Relaxed structures from a DFT study of the reaction Si-H* + SiH3(NiPr2) → Si-SiH3* + HNiPr2 (ligand exchange on a hydrogen-ended surface) on Si0.5Ge0.5(100)-(2×1), with one H on each dimer atom

They can include metastable forms and reference structures, such as a clean host or a free molecule. Learned potentials proposed many of the starting structures, and made any amorphous part.

A slab (C6Ge28H41NSi29), relaxed in r2SCAN+rVV10 with the first 32 atoms held:
105
Lattice="11.0667 0 0 0 11.0667 0 0 0 30" pbc="T T F"
H 3.598 0.842 6.015
H 9.121 0.841 6.005
H 4.704 1.916 6.021
H 10.257 1.954 6.036
H 0.807 3.582 6.037
H 6.372 3.599 6.016
H 1.93 4.685 6.029
H 7.483 4.721 6.046
H 9.133 6.326 6.044
H 3.584 6.371 6
H 4.724 7.489 6.036
H 10.237 7.505 6.044
H 0.831 9.102 6.049
H 6.342 9.119 6.042
H 1.928 10.234 6.016
H 7.467 10.225 6.018
Ge 2.767 0 6.959
Ge 8.3 0 6.959
Si 0 2.767 6.959
Ge 5.533 2.767 6.959
Ge 2.767 5.533 6.959
Si 8.3 5.533 6.959
Si 0 8.3 6.959
Si 5.533 8.3 6.959
Si 1.383 1.383 8.343
Ge 6.917 1.383 8.343
Si 4.15 4.15 8.343
Ge 9.683 4.15 8.343
Si 1.383 6.917 8.343
Si 6.917 6.917 8.343
Ge 4.15 9.683 8.343
Ge 9.683 9.683 8.343
Si 2.725 2.807 9.675
Si 0.05 5.512 9.701
Ge 5.534 5.533 9.722
Ge 2.753 8.279 9.741
Si 8.259 8.304 9.688
Si 5.55 11.047 9.713
Ge 11.063 0.046 9.761
Ge 8.333 2.74 9.787
Ge 4.121 1.384 10.984
Ge 9.665 6.898 10.984
Si 1.364 4.126 11.133
Si 6.935 4.162 11.062
Si 1.394 9.702 11.055
Si 9.713 1.398 11.232
Ge 4.164 6.922 11.219
Ge 6.909 9.67 11.169
Ge 5.54 2.77 12.367
Si 8.281 5.544 12.358
Ge 11.052 8.321 12.359
Si 2.768 11.06 12.351
Si 0.033 2.764 12.582
Ge 2.727 5.492 12.606
Si 5.54 8.31 12.636
Ge 8.34 11.06 12.645
Si 1.456 1.287 13.82
Si 6.991 6.844 13.841
Si 4.081 9.777 13.828
Ge 4.222 4.078 13.935
Ge 9.631 4.238 13.857
Ge 1.289 6.984 13.922
Si 9.786 9.604 13.912
Ge 6.828 1.437 13.95
Si 4.978 0.461 15.109
Ge 3.252 2.186 15.137
Si 6.052 5.088 15.101
Si 10.53 6.049 15.134
Ge 8.804 7.778 15.121
Ge 2.275 8.87 15.116
Si 0.522 10.58 15.062
Ge 7.763 3.342 15.16
H 5.291 0.047 16.507
H 5.708 5.498 16.496
H 10.872 5.656 16.533
H 0.167 10.988 16.45
H 2.845 2.537 16.576
H 8.154 3.04 16.615
H 8.379 8.132 16.555
H 2.684 8.529 16.557
H 8.77 11.033 16.696
H 10.399 2.167 17.065
H 7.32 10.395 17.487
C 8.196 11.031 17.625
H 7.835 0.98 17.805
H 0.874 2.176 17.926
C 10.877 2.409 18.016
H 10.78 3.484 18.187
H 0.546 9.061 18.391
H 9.304 9.477 18.555
H 1.865 0.021 18.659
C 9.04 10.516 18.787
N 10.316 0.167 18.914
C 10.248 1.617 19.16
H 9.188 1.882 19.206
Si 0.687 10.327 19.155
H 7.323 9.92 19.976
C 8.237 10.507 20.089
H 7.944 0.453 20.377
H 0.881 1.778 20.503
C 10.876 1.999 20.498
H 0.985 9.957 20.572
H 10.764 3.069 20.688
H 8.824 10.078 20.903
H 10.413 1.449 21.319

A slab (C6Ge28H41NSi29), relaxed in r2SCAN+rVV10 with the first 32 atoms held:
105
Lattice="11.0667 0 0 0 11.0667 0 0 0 30" pbc="T T F"
H 3.598 0.842 6.015
H 9.121 0.841 6.005
H 4.704 1.916 6.021
H 10.257 1.954 6.036
H 0.807 3.582 6.037
H 6.372 3.599 6.016
H 1.93 4.685 6.029
H 7.483 4.721 6.046
H 9.133 6.326 6.044
H 3.584 6.371 6
H 4.724 7.489 6.036
H 10.237 7.505 6.044
H 0.831 9.102 6.049
H 6.342 9.119 6.042
H 1.928 10.234 6.016
H 7.467 10.225 6.018
Ge 2.767 0 6.959
Ge 8.3 0 6.959
Si 0 2.767 6.959
Ge 5.533 2.767 6.959
Ge 2.767 5.533 6.959
Si 8.3 5.533 6.959
Si 0 8.3 6.959
Si 5.533 8.3 6.959
Si 1.383 1.383 8.343
Ge 6.917 1.383 8.343
Si 4.15 4.15 8.343
Ge 9.683 4.15 8.343
Si 1.383 6.917 8.343
Si 6.917 6.917 8.343
Ge 4.15 9.683 8.343
Ge 9.683 9.683 8.343
Si 2.726 2.806 9.675
Si 0.05 5.512 9.701
Ge 5.533 5.533 9.722
Ge 2.751 8.281 9.742
Si 8.258 8.305 9.688
Si 5.55 11.047 9.713
Ge 11.063 0.046 9.762
Ge 8.334 2.738 9.786
Ge 4.121 1.383 10.986
Ge 9.666 6.9 10.982
Si 1.365 4.125 11.133
Si 6.935 4.159 11.057
Si 1.393 9.703 11.06
Si 9.714 1.397 11.233
Ge 4.162 6.923 11.219
Ge 6.908 9.672 11.169
Si 8.281 5.542 12.35
Ge 5.544 2.769 12.367
Ge 11.049 8.322 12.364
Si 2.768 11.061 12.358
Si 0.035 2.763 12.582
Ge 2.727 5.492 12.606
Si 5.538 8.312 12.635
Ge 8.34 11.06 12.646
Si 1.457 1.29 13.826
Ge 9.631 4.24 13.85
Si 6.989 6.841 13.828
Si 4.083 9.779 13.836
Ge 4.224 4.078 13.93
Ge 1.287 6.982 13.924
Si 9.779 9.604 13.918
Ge 6.831 1.44 13.954
Si 4.983 0.462 15.117
Ge 3.257 2.192 15.141
Si 6.053 5.091 15.097
Si 10.527 6.046 15.135
Ge 8.796 7.769 15.114
Ge 2.271 8.87 15.117
Si 0.519 10.58 15.061
Ge 7.767 3.349 15.16
H 5.31 0.041 16.511
H 5.707 5.506 16.489
H 10.862 5.65 16.535
H 8.346 8.106 16.543
H 0.178 10.955 16.46
H 2.848 2.567 16.572
H 8.169 3.059 16.614
H 2.664 8.534 16.566
H 8.967 0.912 17.016
H 8.781 10.244 17.287
H 0.067 2.255 17.536
C 8.555 0.162 17.696
H 7.469 0.287 17.717
H 10.821 8.852 17.762
H 1.909 0.863 18.31
Si 0.603 1.466 18.68
C 10.637 8.754 18.834
H 9.562 8.622 18.984
N 10.617 0.171 19.078
C 9.155 0.329 19.091
H 9.107 2.501 19.103
H 0.065 7.848 19.187
H 1.177 10.021 19.407
C 0.098 9.974 19.589
H 7.654 1.749 19.745
C 8.742 1.664 19.705
H 8.749 10.605 19.731
H 0.858 2.447 19.778
H 9.139 1.771 20.715
C 10.96 9.821 21.097
H 9.899 9.745 21.348
H 0.38 8.914 21.463
H 0.309 10.677 21.63

A slab (C6Ge28H41NSi29), relaxed in r2SCAN+rVV10 with the first 32 atoms held:
105
Lattice="11.0667 0 0 0 11.0667 0 0 0 30" pbc="T T F"
H 3.598 0.842 6.015
H 9.121 0.841 6.005
H 4.704 1.916 6.021
H 10.257 1.954 6.036
H 0.807 3.582 6.037
H 6.372 3.599 6.016
H 1.93 4.685 6.029
H 7.483 4.721 6.046
H 9.133 6.326 6.044
H 3.584 6.371 6
H 4.724 7.489 6.036
H 10.237 7.505 6.044
H 0.831 9.102 6.049
H 6.342 9.119 6.042
H 1.928 10.234 6.016
H 7.467 10.225 6.018
Ge 2.767 0 6.959
Ge 8.3 0 6.959
Si 0 2.767 6.959
Ge 5.533 2.767 6.959
Ge 2.767 5.533 6.959
Si 8.3 5.533 6.959
Si 0 8.3 6.959
Si 5.533 8.3 6.959
Si 1.383 1.383 8.343
Ge 6.917 1.383 8.343
Si 4.15 4.15 8.343
Ge 9.683 4.15 8.343
Si 1.383 6.917 8.343
Si 6.917 6.917 8.343
Ge 4.15 9.683 8.343
Ge 9.683 9.683 8.343
Si 2.725 2.807 9.675
Si 0.05 5.513 9.701
Ge 5.534 5.533 9.721
Ge 2.753 8.279 9.742
Si 8.258 8.304 9.688
Si 5.55 11.047 9.713
Ge 11.064 0.045 9.76
Ge 8.333 2.739 9.786
Ge 4.121 1.383 10.983
Ge 9.666 6.9 10.984
Si 1.366 4.129 11.133
Si 6.935 4.161 11.058
Si 1.394 9.702 11.057
Si 9.714 1.396 11.231
Ge 4.163 6.921 11.221
Ge 6.906 9.668 11.17
Ge 5.539 2.772 12.364
Si 8.281 5.543 12.354
Ge 11.05 8.323 12.364
Si 2.771 11.058 12.353
Si 0.036 2.763 12.576
Ge 2.728 5.494 12.611
Si 5.537 8.309 12.641
Ge 8.339 11.058 12.642
Si 1.459 1.288 13.814
Ge 9.633 4.236 13.848
Si 6.99 6.839 13.838
Si 4.079 9.778 13.839
Ge 6.827 1.436 13.942
Ge 4.224 4.077 13.937
Ge 1.29 6.989 13.927
Si 9.781 9.606 13.916
Si 4.985 0.461 15.115
Ge 3.255 2.184 15.139
Si 6.058 5.082 15.104
Si 10.53 6.044 15.129
Ge 8.803 7.771 15.118
Ge 2.262 8.882 15.128
Si 0.509 10.597 15.064
Ge 7.771 3.335 15.154
H 0.151 11.044 16.442
H 5.317 0.051 16.51
H 5.715 5.491 16.498
H 10.865 5.647 16.529
H 2.842 2.536 16.575
H 8.174 3.021 16.606
H 8.376 8.105 16.555
H 2.662 8.541 16.572
H 8.632 0.364 16.702
H 7.578 10.185 17.384
C 8.255 11.003 17.635
H 0.666 2.503 17.658
H 9.86 9.658 17.923
H 7.666 0.7 18.149
H 9.359 2.044 18.108
H 2.033 0.362 18.288
C 9.387 10.464 18.5
C 0.228 2.702 18.637
N 10.451 0.393 18.741
H 10.991 3.749 18.674
C 10.088 1.806 18.89
H 0.906 9.405 18.956
Si 0.953 10.876 19.151
H 1.004 2.564 19.397
H 8.168 8.996 19.527
C 8.838 9.823 19.777
C 9.452 2.132 20.242
H 9.24 3.202 20.317
H 8.515 1.596 20.384
H 9.65 9.425 20.389
H 8.28 10.539 20.381
H 1.36 0.086 20.559
H 10.127 1.858 21.057

A slab (C6Ge28H41NSi29), relaxed in r2SCAN+rVV10 with the first 32 atoms held:
105
Lattice="11.0667 0 0 0 11.0667 0 0 0 30" pbc="T T F"
H 3.598 0.842 6.015
H 9.121 0.841 6.006
H 4.704 1.916 6.021
H 10.257 1.954 6.036
H 0.807 3.582 6.037
H 6.372 3.599 6.017
H 1.93 4.685 6.029
H 7.483 4.721 6.046
H 9.133 6.326 6.044
H 3.584 6.371 6
H 4.724 7.488 6.036
H 10.237 7.505 6.044
H 0.831 9.102 6.049
H 6.342 9.119 6.042
H 1.928 10.234 6.017
H 7.467 10.225 6.018
Ge 2.767 0 6.959
Ge 8.3 0 6.959
Si 0 2.767 6.959
Ge 5.533 2.767 6.959
Ge 2.767 5.533 6.959
Si 8.3 5.533 6.959
Si 0 8.3 6.959
Si 5.533 8.3 6.959
Si 1.383 1.383 8.343
Ge 6.917 1.383 8.343
Si 4.15 4.15 8.343
Ge 9.683 4.15 8.343
Si 1.383 6.917 8.343
Si 6.917 6.917 8.343
Ge 4.15 9.683 8.343
Ge 9.683 9.683 8.343
Si 2.725 2.806 9.675
Si 0.05 5.512 9.701
Ge 5.534 5.533 9.722
Ge 2.753 8.279 9.742
Si 8.258 8.304 9.689
Si 5.55 11.047 9.713
Ge 11.062 0.046 9.761
Ge 8.332 2.74 9.787
Ge 4.12 1.384 10.984
Ge 9.664 6.897 10.985
Si 1.364 4.126 11.134
Si 6.935 4.162 11.062
Si 1.394 9.703 11.055
Si 9.712 1.398 11.232
Ge 4.164 6.921 11.22
Ge 6.908 9.67 11.17
Ge 5.539 2.77 12.368
Si 8.281 5.543 12.359
Ge 11.051 8.322 12.359
Si 2.768 11.06 12.352
Si 0.033 2.764 12.583
Ge 2.727 5.492 12.607
Si 5.54 8.31 12.637
Ge 8.34 11.06 12.644
Si 1.456 1.286 13.82
Si 6.991 6.844 13.841
Si 4.081 9.777 13.83
Ge 4.221 4.078 13.937
Ge 9.631 4.237 13.859
Ge 1.289 6.985 13.921
Si 9.785 9.605 13.912
Ge 6.827 1.436 13.95
Si 4.979 0.459 15.11
Ge 3.253 2.184 15.139
Si 6.051 5.089 15.102
Si 10.53 6.051 15.134
Ge 8.804 7.778 15.12
Ge 2.273 8.871 15.117
Si 0.521 10.581 15.062
Ge 7.761 3.342 15.161
H 0.164 10.991 16.449
H 5.295 0.046 16.508
H 5.707 5.499 16.496
H 10.873 5.664 16.534
H 2.845 2.533 16.579
H 8.147 3.039 16.617
H 8.381 8.132 16.555
H 2.681 8.529 16.558
H 8.762 11.01 16.7
H 10.405 2.198 17.006
H 7.338 10.358 17.526
C 8.199 11.019 17.636
H 7.815 0.963 17.793
H 0.861 2.272 17.899
C 10.856 2.477 17.961
H 10.725 3.552 18.103
H 0.614 9.156 18.431
H 1.879 0.157 18.633
H 9.358 9.517 18.592
C 9.07 10.555 18.801
N 10.328 0.242 18.895
C 10.225 1.694 19.11
H 9.158 1.937 19.131
Si 0.724 10.447 19.157
H 7.384 9.942 20.025
C 8.28 10.561 20.111
H 7.957 0.506 20.37
H 0.829 1.926 20.477
C 10.819 2.12 20.451
H 10.676 3.189 20.617
H 1.037 10.127 20.582
H 8.887 10.176 20.932
H 10.358 1.574 21.275

A slab (Ge28H26Si29), relaxed in r2SCAN+rVV10 with the first 32 atoms held:
83
Lattice="11.0667 0 0 0 11.0667 0 0 0 30" pbc="T T F"
H 3.598 0.842 6.015
H 9.121 0.841 6.005
H 4.704 1.916 6.021
H 10.257 1.954 6.036
H 0.807 3.582 6.037
H 6.372 3.599 6.017
H 1.93 4.685 6.029
H 7.483 4.721 6.046
H 9.133 6.326 6.044
H 3.584 6.371 6
H 4.724 7.489 6.036
H 10.237 7.505 6.044
H 0.831 9.102 6.049
H 6.342 9.119 6.042
H 1.928 10.234 6.017
H 7.467 10.225 6.018
Ge 2.767 0 6.959
Ge 8.3 0 6.959
Si 0 2.767 6.959
Ge 5.533 2.767 6.959
Ge 2.767 5.533 6.959
Si 8.3 5.533 6.959
Si 0 8.3 6.959
Si 5.533 8.3 6.959
Si 1.383 1.383 8.343
Ge 6.917 1.383 8.343
Si 4.15 4.15 8.343
Ge 9.683 4.15 8.343
Si 1.383 6.917 8.343
Si 6.917 6.917 8.343
Ge 4.15 9.683 8.343
Ge 9.683 9.683 8.343
Si 2.725 2.806 9.675
Si 0.051 5.511 9.702
Ge 5.533 5.534 9.721
Ge 2.753 8.28 9.741
Si 8.257 8.303 9.688
Si 5.551 11.047 9.714
Ge 11.064 0.047 9.761
Ge 8.333 2.741 9.786
Ge 4.119 1.383 10.984
Ge 9.664 6.896 10.983
Si 1.366 4.126 11.136
Si 6.934 4.163 11.059
Si 1.395 9.703 11.056
Si 9.714 1.399 11.231
Ge 4.162 6.921 11.221
Ge 6.907 9.668 11.17
Ge 5.537 2.773 12.363
Si 8.279 5.543 12.358
Ge 11.051 8.321 12.356
Si 2.769 11.058 12.356
Si 0.034 2.764 12.584
Ge 2.727 5.493 12.611
Si 5.537 8.309 12.641
Ge 8.34 11.061 12.638
Si 1.458 1.285 13.822
Si 6.99 6.841 13.842
Si 4.081 9.78 13.838
Ge 6.827 1.44 13.938
Ge 4.225 4.077 13.939
Ge 9.629 4.239 13.856
Ge 1.282 6.985 13.923
Si 9.785 9.607 13.904
Si 4.991 0.461 15.114
Ge 3.257 2.184 15.142
Si 6.059 5.082 15.107
Si 10.522 6.053 15.136
Ge 8.798 7.787 15.119
Ge 2.263 8.874 15.117
Si 0.506 10.592 15.079
Ge 7.769 3.332 15.161
H 5.339 0.046 16.505
H 5.711 5.494 16.499
H 10.864 5.658 16.533
H 8.369 8.157 16.547
H 2.836 2.538 16.577
H 8.168 3.002 16.608
H 2.658 8.535 16.565
H 9.955 1.208 17.212
Si 10.994 0.145 17.254
H 1.108 0.661 17.993
H 10.447 10.04 17.988

A slab (Ge28H26Si29), relaxed in r2SCAN+rVV10 with the first 32 atoms held:
83
Lattice="11.0667 0 0 0 11.0667 0 0 0 30" pbc="T T F"
H 3.598 0.842 6.015
H 9.121 0.841 6.005
H 4.704 1.916 6.021
H 10.257 1.954 6.036
H 0.807 3.582 6.037
H 6.372 3.599 6.017
H 1.93 4.685 6.029
H 7.483 4.721 6.046
H 9.133 6.326 6.044
H 3.584 6.371 6
H 4.724 7.489 6.036
H 10.237 7.505 6.044
H 0.831 9.102 6.049
H 6.342 9.119 6.042
H 1.928 10.234 6.017
H 7.467 10.225 6.018
Ge 2.767 0 6.959
Ge 8.3 0 6.959
Si 0 2.767 6.959
Ge 5.533 2.767 6.959
Ge 2.767 5.533 6.959
Si 8.3 5.533 6.959
Si 0 8.3 6.959
Si 5.533 8.3 6.959
Si 1.383 1.383 8.343
Ge 6.917 1.383 8.343
Si 4.15 4.15 8.343
Ge 9.683 4.15 8.343
Si 1.383 6.917 8.343
Si 6.917 6.917 8.343
Ge 4.15 9.683 8.343
Ge 9.683 9.683 8.343
Si 2.725 2.806 9.675
Si 0.051 5.512 9.703
Ge 5.533 5.534 9.72
Ge 2.754 8.278 9.741
Si 8.258 8.302 9.688
Si 5.55 11.046 9.715
Ge 11.064 0.048 9.759
Ge 8.333 2.741 9.787
Ge 4.118 1.384 10.985
Ge 9.665 6.899 10.986
Si 1.368 4.126 11.136
Si 6.933 4.163 11.059
Si 1.397 9.705 11.052
Si 9.716 1.399 11.23
Ge 4.163 6.919 11.221
Ge 6.907 9.665 11.17
Ge 5.535 2.775 12.364
Si 8.279 5.543 12.357
Ge 11.052 8.33 12.355
Si 2.769 11.056 12.357
Si 0.039 2.763 12.583
Ge 2.73 5.49 12.614
Si 5.538 8.304 12.642
Ge 8.342 11.058 12.635
Si 1.461 1.285 13.826
Si 6.989 6.835 13.846
Si 4.081 9.773 13.837
Ge 6.829 1.437 13.929
Ge 4.226 4.074 13.949
Ge 9.632 4.239 13.851
Ge 1.281 6.988 13.914
Si 9.785 9.609 13.911
Si 4.997 0.454 15.108
Ge 3.262 2.174 15.147
Si 6.066 5.073 15.115
Si 10.531 6.048 15.144
Ge 8.802 7.781 15.116
Ge 2.265 8.87 15.122
Si 0.513 10.588 15.074
Ge 7.778 3.32 15.16
H 5.351 0.041 16.498
H 5.719 5.486 16.507
H 8.38 8.151 16.547
H 0.167 10.999 16.467
H 2.843 2.508 16.586
H 8.181 2.972 16.602
H 2.666 8.527 16.566
H 1.137 4.465 17.316
Si 0.043 5.473 17.329
H 9.943 4.906 18.053
H 0.514 6.68 18.057

A slab (Ge28H26Si29), relaxed in r2SCAN+rVV10 with the first 32 atoms held:
83
Lattice="11.0667 0 0 0 11.0667 0 0 0 30" pbc="T T F"
H 3.598 0.842 6.015
H 9.121 0.841 6.005
H 4.704 1.916 6.021
H 10.257 1.954 6.036
H 0.807 3.582 6.037
H 6.372 3.599 6.017
H 1.93 4.685 6.029
H 7.483 4.721 6.046
H 9.133 6.326 6.044
H 3.584 6.371 6
H 4.724 7.489 6.036
H 10.237 7.505 6.044
H 0.831 9.102 6.049
H 6.342 9.119 6.042
H 1.928 10.234 6.017
H 7.467 10.225 6.018
Ge 2.767 0 6.959
Ge 8.3 0 6.959
Si 0 2.767 6.959
Ge 5.533 2.767 6.959
Ge 2.767 5.533 6.959
Si 8.3 5.533 6.959
Si 0 8.3 6.959
Si 5.533 8.3 6.959
Si 1.383 1.383 8.343
Ge 6.917 1.383 8.343
Si 4.15 4.15 8.343
Ge 9.683 4.15 8.343
Si 1.383 6.917 8.343
Si 6.917 6.917 8.343
Ge 4.15 9.683 8.343
Ge 9.683 9.683 8.343
Si 2.725 2.806 9.674
Si 0.051 5.512 9.703
Ge 5.533 5.534 9.72
Ge 2.754 8.278 9.742
Si 8.259 8.302 9.688
Si 5.549 11.046 9.715
Ge 11.064 0.047 9.759
Ge 8.333 2.74 9.787
Ge 4.118 1.383 10.986
Ge 9.665 6.899 10.986
Si 1.368 4.126 11.136
Si 6.931 4.163 11.058
Si 1.396 9.704 11.054
Si 9.716 1.399 11.23
Ge 4.162 6.918 11.222
Ge 6.906 9.665 11.169
Ge 5.535 2.775 12.364
Si 8.278 5.543 12.355
Ge 11.052 8.328 12.357
Si 2.769 11.056 12.357
Si 0.039 2.763 12.583
Ge 2.73 5.489 12.616
Si 5.538 8.304 12.642
Ge 8.342 11.058 12.634
Si 1.46 1.286 13.826
Ge 9.632 4.241 13.848
Si 6.989 6.835 13.845
Si 4.081 9.772 13.837
Ge 6.829 1.436 13.928
Ge 1.281 6.986 13.918
Si 9.785 9.609 13.911
Ge 4.228 4.075 13.951
Si 4.998 0.453 15.108
Ge 3.264 2.173 15.147
Si 6.069 5.073 15.117
Si 10.527 6.048 15.147
Ge 8.801 7.783 15.116
Ge 2.265 8.871 15.122
Si 0.513 10.589 15.074
Ge 7.779 3.318 15.157
H 5.351 0.04 16.499
H 5.735 5.484 16.512
H 8.377 8.153 16.548
H 0.166 10.998 16.467
H 2.847 2.507 16.587
H 8.182 2.967 16.599
H 2.668 8.53 16.566
H 1.03 4.313 17.261
Si 0.025 5.408 17.317
H 9.897 4.921 18.055
H 0.605 6.554 18.064

A slab (Ge28H26Si29), relaxed in r2SCAN+rVV10 with the first 32 atoms held:
83
Lattice="11.0667 0 0 0 11.0667 0 0 0 30" pbc="T T F"
H 3.598 0.842 6.015
H 9.121 0.841 6.006
H 4.704 1.916 6.021
H 10.257 1.954 6.036
H 0.807 3.582 6.037
H 6.372 3.599 6.017
H 1.93 4.685 6.029
H 7.483 4.721 6.046
H 9.133 6.326 6.044
H 3.584 6.371 6
H 4.724 7.488 6.036
H 10.237 7.505 6.044
H 0.831 9.102 6.049
H 6.342 9.119 6.042
H 1.928 10.234 6.017
H 7.467 10.225 6.018
Ge 2.767 0 6.959
Ge 8.3 0 6.959
Si 0 2.767 6.959
Ge 5.533 2.767 6.959
Ge 2.767 5.533 6.959
Si 8.3 5.533 6.959
Si 0 8.3 6.959
Si 5.533 8.3 6.959
Si 1.383 1.383 8.343
Ge 6.917 1.383 8.343
Si 4.15 4.15 8.343
Ge 9.683 4.15 8.343
Si 1.383 6.917 8.343
Si 6.917 6.917 8.343
Ge 4.15 9.683 8.343
Ge 9.683 9.683 8.343
Si 2.725 2.806 9.675
Si 0.05 5.511 9.702
Ge 5.533 5.534 9.721
Ge 2.753 8.279 9.741
Si 8.258 8.303 9.689
Si 5.55 11.046 9.714
Ge 11.063 0.046 9.761
Ge 8.333 2.741 9.787
Ge 4.119 1.383 10.984
Ge 9.664 6.896 10.983
Si 1.366 4.126 11.135
Si 6.934 4.163 11.059
Si 1.395 9.703 11.056
Si 9.714 1.399 11.231
Ge 4.162 6.922 11.221
Ge 6.907 9.668 11.17
Ge 5.537 2.774 12.362
Si 8.279 5.543 12.357
Ge 11.051 8.321 12.356
Si 2.769 11.058 12.355
Si 0.034 2.764 12.584
Ge 2.728 5.492 12.611
Si 5.537 8.308 12.641
Ge 8.34 11.061 12.638
Si 1.459 1.285 13.821
Si 6.99 6.841 13.842
Si 4.082 9.78 13.838
Ge 6.827 1.44 13.937
Ge 4.225 4.077 13.939
Ge 9.63 4.239 13.855
Ge 1.282 6.985 13.922
Si 9.785 9.607 13.904
Si 4.991 0.461 15.113
Ge 3.257 2.184 15.142
Si 6.06 5.082 15.107
Si 10.522 6.053 15.135
Ge 8.799 7.787 15.119
Ge 2.263 8.875 15.116
Si 0.506 10.592 15.078
Ge 7.77 3.331 15.161
H 5.34 0.047 16.504
H 5.712 5.493 16.5
H 10.865 5.657 16.532
H 8.37 8.157 16.547
H 2.836 2.538 16.576
H 8.168 3 16.608
H 2.657 8.537 16.564
H 9.998 1.216 17.248
Si 11.018 0.133 17.263
H 1.151 0.618 17.993
H 10.459 10.029 17.987

A slab (Ge28H26Si29), relaxed in r2SCAN+rVV10 with the first 32 atoms held:
83
Lattice="11.0667 0 0 0 11.0667 0 0 0 30" pbc="T T F"
H 3.598 0.842 6.015
H 9.121 0.841 6.006
H 4.704 1.916 6.021
H 10.257 1.954 6.036
H 0.807 3.582 6.037
H 6.372 3.599 6.017
H 1.93 4.685 6.029
H 7.483 4.721 6.046
H 9.133 6.326 6.044
H 3.584 6.371 6
H 4.724 7.488 6.036
H 10.237 7.505 6.044
H 0.831 9.102 6.049
H 6.342 9.119 6.042
H 1.928 10.234 6.017
H 7.467 10.225 6.018
Ge 2.767 0 6.959
Ge 8.3 0 6.959
Si 0 2.767 6.959
Ge 5.533 2.767 6.959
Ge 2.767 5.533 6.959
Si 8.3 5.533 6.959
Si 0 8.3 6.959
Si 5.533 8.3 6.959
Si 1.383 1.383 8.343
Ge 6.917 1.383 8.343
Si 4.15 4.15 8.343
Ge 9.683 4.15 8.343
Si 1.383 6.917 8.343
Si 6.917 6.917 8.343
Ge 4.15 9.683 8.343
Ge 9.683 9.683 8.343
Si 2.725 2.806 9.675
Si 0.051 5.512 9.702
Ge 5.533 5.534 9.721
Ge 2.753 8.278 9.742
Si 8.258 8.303 9.689
Si 5.55 11.046 9.714
Ge 11.064 0.046 9.761
Ge 8.332 2.741 9.787
Ge 4.117 1.382 10.984
Ge 9.667 6.9 10.984
Si 1.368 4.128 11.135
Si 6.933 4.163 11.06
Si 1.396 9.702 11.056
Si 9.715 1.4 11.23
Ge 4.162 6.921 11.222
Ge 6.905 9.665 11.17
Ge 5.535 2.773 12.362
Si 8.283 5.544 12.354
Ge 11.053 8.325 12.361
Si 2.769 11.056 12.357
Si 0.037 2.765 12.581
Ge 2.728 5.495 12.616
Si 5.537 8.305 12.644
Ge 8.339 11.059 12.634
Si 1.46 1.289 13.821
Si 6.991 6.834 13.839
Si 4.08 9.775 13.842
Ge 6.825 1.436 13.932
Ge 4.227 4.077 13.942
Ge 9.633 4.241 13.851
Ge 1.284 6.989 13.929
Si 9.78 9.609 13.908
Si 4.992 0.458 15.114
Ge 3.258 2.181 15.147
Si 6.062 5.081 15.122
Si 10.521 6.054 15.136
Ge 8.796 7.786 15.117
Ge 2.26 8.88 15.125
Si 0.506 10.595 15.069
Ge 7.773 3.324 15.152
H 5.345 0.046 16.505
H 10.86 5.655 16.534
H 8.372 8.164 16.545
H 0.161 11.007 16.462
H 2.829 2.523 16.582
H 8.178 2.989 16.599
H 2.649 8.546 16.574
Si 5.591 5.73 17.314
H 4.746 6.954 17.326
H 4.875 4.644 18.034
H 6.859 6.02 18.033
